Relaxed surfaces of AlW2 (P-3m1)

Miller indices refer to the conventional cell with roughly a = 4.4 Å, c = 2.7 Å. A slab's termination, or an adsorbate's site, needn't be the most stable one. Unless it was free, the lattice is the bulk crystal's, which may come from another functional.

A (11-20) slab (7 Al and 14 W atoms), relaxed in r2SCAN:
21
Lattice="2.7241 0 0 0 7.6873 0 0 0 28.0548" pbc="T T F"
Al 0 0 7.273
W 1.566 2.543 7.445
W 1.158 5.145 7.445
Al 0 3.844 9.55
W 0.956 1.286 9.591
W 1.769 6.401 9.591
Al 0 0 11.82
W 1.717 2.568 11.806
W 1.007 5.119 11.806
W 0.996 1.287 14.027
Al 0 3.844 14.027
W 1.728 6.401 14.027
Al 0 0 16.235
W 1.717 2.568 16.249
W 1.007 5.119 16.249
W 0.956 1.286 18.464
Al 0 3.844 18.505
W 1.769 6.401 18.464
W 1.566 2.543 20.61
W 1.158 5.145 20.61
Al 0 0 20.782

A (01-11) slab (7 Al and 14 W atoms), relaxed in r2SCAN:
21
Lattice="4.4383 0 0 -2.2191 4.7111 0 0 0 28.2245" pbc="T T F"
Al 0 1.609 7.245
W 2.219 0.016 7.487
W 2.219 3.26 7.593
W 2.219 1.517 9.6
Al 0 3.108 9.637
W 0 0.039 9.72
W 2.219 3.102 11.829
Al 2.219 0.007 11.88
W 0 1.645 11.973
W 2.219 4.681 14.031
Al 2.219 1.59 14.112
W 0 3.209 14.194
W 0 1.534 16.251
Al 2.219 3.172 16.344
W 2.219 0.078 16.395
W 0 3.14 18.504
Al 0 0.071 18.587
W 2.219 1.662 18.624
W 0 4.63 20.632
W 2.219 3.163 20.738
Al 0 1.57 20.98

A (10-10) slab (8 Al and 16 W atoms), relaxed in r2SCAN:
24
Lattice="2.7241 0 0 0 8.8765 0 0 0 30.1146" pbc="T T F"
Al 2.4 0 7.448
W 0.938 2.121 8.706
W 0.938 6.755 8.706
W 1.798 4.438 9.817
W 1.633 0 10.022
Al 0.007 2.238 11.215
Al 0.007 6.638 11.215
W 1.068 4.438 12.439
W 0.962 0 12.577
W 1.743 2.236 13.775
W 1.743 6.641 13.775
Al 0.091 4.438 15.008
Al 2.633 0 15.107
W 0.981 2.203 16.34
W 0.981 6.674 16.34
W 1.762 4.438 17.538
W 1.656 0 17.676
Al 2.718 2.2 18.899
Al 2.718 6.676 18.899
W 1.091 4.438 20.093
W 0.927 0 20.298
W 1.786 2.317 21.409
W 1.786 6.56 21.409
Al 0.324 4.438 22.667

A (0001) slab (12 Al and 24 W atoms), relaxed in r2SCAN:
36
Lattice="4.4383 0 0 0 7.6873 0 0 0 31.0848" pbc="T T F"
Al 0 7.652 7.601
W 0 2.564 8.488
W 2.219 6.369 8.507
W 2.219 1.225 9.072
W 0 5.171 9.187
Al 2.219 3.814 9.805
Al 0 0.005 10.203
W 0 2.57 11.008
W 2.219 6.39 11.075
W 2.219 1.27 11.813
W 0 5.146 11.851
Al 2.219 3.836 12.724
Al 0 0.009 12.884
W 0 2.573 13.832
W 2.219 6.396 13.845
W 2.219 1.276 14.538
W 0 5.129 14.548
Al 2.219 3.841 15.492
Al 0 0.003 15.593
W 0 2.568 16.547
W 2.219 6.402 16.537
W 0 5.135 17.24
W 2.219 1.27 17.253
Al 2.219 3.834 18.201
Al 0 0.008 18.361
W 2.219 6.385 19.233
W 0 2.574 19.271
W 0 5.141 20.01
W 2.219 1.274 20.076
Al 2.219 3.838 20.882
Al 0 0.03 21.28
W 2.219 6.36 21.898
W 0 2.619 22.013
W 2.219 1.28 22.597
W 0 5.162 22.578
Al 2.219 3.879 23.484

A (21-30) slab (20 Al and 40 W atoms), relaxed in r2SCAN:
60
Lattice="2.7241 0 0 0 23.4851 0 0 0 29.2677" pbc="T T F"
Al 2.533 23.409 7.477
W 0.985 9.129 7.984
W 1.045 20.995 8.023
W 1.506 6.667 8.441
W 1.56 18.464 8.464
Al 0.006 4.168 8.737
Al 0.004 15.939 8.701
W 1.079 1.65 9.243
W 1.15 13.491 9.317
W 1.83 10.923 9.71
W 1.704 22.63 9.893
Al 2.621 8.352 10.271
Al 2.658 20.095 10.334
W 0.938 5.844 10.792
W 0.941 17.605 10.8
W 1.757 3.327 11.194
W 1.778 15.091 11.228
Al 0.124 12.595 11.641
Al 0.113 0.856 11.714
W 1.066 10.064 12.143
W 0.962 21.779 12.294
W 1.717 7.548 12.706
W 1.669 19.271 12.765
Al 2.646 5.013 13.196
Al 2.706 16.769 13.22
W 1.013 2.537 13.644
W 1.02 14.264 13.65
W 1.743 0.022 14.15
W 1.779 11.75 14.073
Al 0.074 9.243 14.571
Al 2.65 20.953 14.697
W 0.981 6.688 15.118
W 0.945 18.445 15.194
W 1.711 4.173 15.624
W 1.704 15.931 15.618
Al 0.018 13.426 16.047
Al 0.079 1.697 16.071
W 1.055 10.924 16.503
W 1.007 22.648 16.562
W 1.763 8.416 16.974
W 1.658 20.131 17.125
Al 2.611 5.854 17.554
Al 2.6 17.6 17.626
W 0.946 15.104 18.039
W 0.967 3.383 18.074
W 1.786 0.866 18.476
W 1.783 12.59 18.467
Al 0.066 10.1 18.934
Al 0.103 21.843 18.996
W 1.02 7.566 19.375
W 0.894 19.272 19.557
W 1.646 5.06 20.024
W 1.574 16.704 19.95
Al 2.718 2.542 20.531
Al 2.721 14.256 20.567
W 1.218 0.044 20.827
W 1.165 11.731 20.804
W 1.679 9.201 21.244
W 1.739 21.067 21.284
Al 0.191 6.786 21.791

A (01-12) slab (20 Al and 40 W atoms), relaxed in r2SCAN:
60
Lattice="8.1557 0 0 0 8.8765 0 0 0 27.5784" pbc="T T F"
Al 0.163 0 7.569
W 1.829 2.193 8.03
W 1.829 6.684 8.03
Al 4.764 2.217 8.238
Al 4.764 6.66 8.238
W 3.17 0 8.435
W 3.243 4.438 8.468
W 6.024 0 9.169
W 6.054 4.438 9.168
W 7.519 2.167 9.275
W 7.519 6.71 9.275
Al 0.791 4.438 9.603
Al 0.929 0 10.051
W 2.468 2.236 10.435
W 2.468 6.64 10.435
W 3.896 0 10.865
W 3.962 4.438 10.864
Al 5.459 2.215 11.107
Al 5.459 6.662 11.107
W 6.984 4.438 11.625
W 6.94 0 11.672
W 0.253 2.213 11.939
W 0.253 6.664 11.939
Al 1.785 4.438 12.445
Al 1.816 0 12.548
W 3.401 2.235 13.112
W 3.401 6.642 13.112
W 4.828 0 13.34
W 4.843 4.438 13.363
Al 6.353 2.216 13.789
Al 6.353 6.661 13.789
W 7.877 0 14.238
W 7.862 4.438 14.215
W 1.149 2.235 14.467
W 1.149 6.642 14.467
Al 2.733 0 15.031
Al 2.764 4.438 15.133
W 4.297 2.213 15.639
W 4.297 6.664 15.639
W 5.765 0 15.906
W 5.722 4.438 15.953
Al 7.246 2.215 16.472
Al 7.246 6.662 16.472
W 0.653 0 16.714
W 0.588 4.438 16.714
W 2.081 2.236 17.143
W 2.081 6.64 17.143
Al 3.62 0 17.528
Al 3.759 4.438 17.975
W 5.186 2.167 18.303
W 5.186 6.71 18.303
W 6.681 0 18.409
W 6.652 4.438 18.411
W 1.38 0 19.143
W 1.306 4.438 19.11
Al 7.941 2.217 19.34
Al 7.941 6.66 19.34
W 2.721 2.193 19.549
W 2.721 6.684 19.549
Al 4.387 0 20.009

A (10-11) slab (7 Al and 14 W atoms), relaxed in r2SCAN:
21
Lattice="4.4383 0 0 2.2191 4.7111 0 0 0 29.4077" pbc="T T F"
W 4.438 4.452 7.493
Al 4.438 1.709 7.926
W 2.219 3.68 8.651
W 2.219 1.089 9.565
Al 4.438 3.137 10.23
W 4.438 0.483 10.935
W 2.219 2.703 11.84
Al 2.219 0.012 12.463
W 4.438 2.055 13.141
W 2.219 4.254 14.036
Al 2.219 1.59 14.704
W 4.438 3.636 15.371
W 4.438 1.124 16.267
Al 2.219 3.167 16.945
W 2.219 0.477 17.568
W 4.438 2.696 18.472
Al 4.438 0.042 19.177
W 2.219 2.09 19.843
W 4.438 4.211 20.757
Al 4.438 1.47 21.482
W 2.219 3.438 21.915

A (10-12) slab (10 Al and 20 W atoms), relaxed in r2SCAN:
30
Lattice="4.4383 0 0 0 8.1557 0 0 0 26.467" pbc="T T F"
Al 0 1.154 7.425
W 0 3.858 7.666
W 0 6.637 7.706
Al 2.219 5.377 8.431
W 2.219 2.682 8.595
W 2.219 8.139 8.708
Al 0 1.87 10.023
W 0 4.593 10.038
W 0 7.293 10.057
W 2.219 3.576 11.198
Al 2.219 6.297 11.264
W 2.219 0.915 11.363
W 0 0.002 12.553
Al 0 2.749 12.6
W 0 5.501 12.729
W 2.219 4.491 13.738
W 2.219 1.834 13.914
Al 2.219 7.244 13.867
W 0 0.921 15.104
Al 0 3.696 15.203
W 0 6.417 15.269
W 2.219 2.699 16.41
W 2.219 5.399 16.429
Al 2.219 8.122 16.444
W 0 1.853 17.759
W 0 7.31 17.872
Al 0 4.615 18.036
W 2.219 3.355 18.761
W 2.219 6.134 18.801
Al 2.219 0.682 19.042
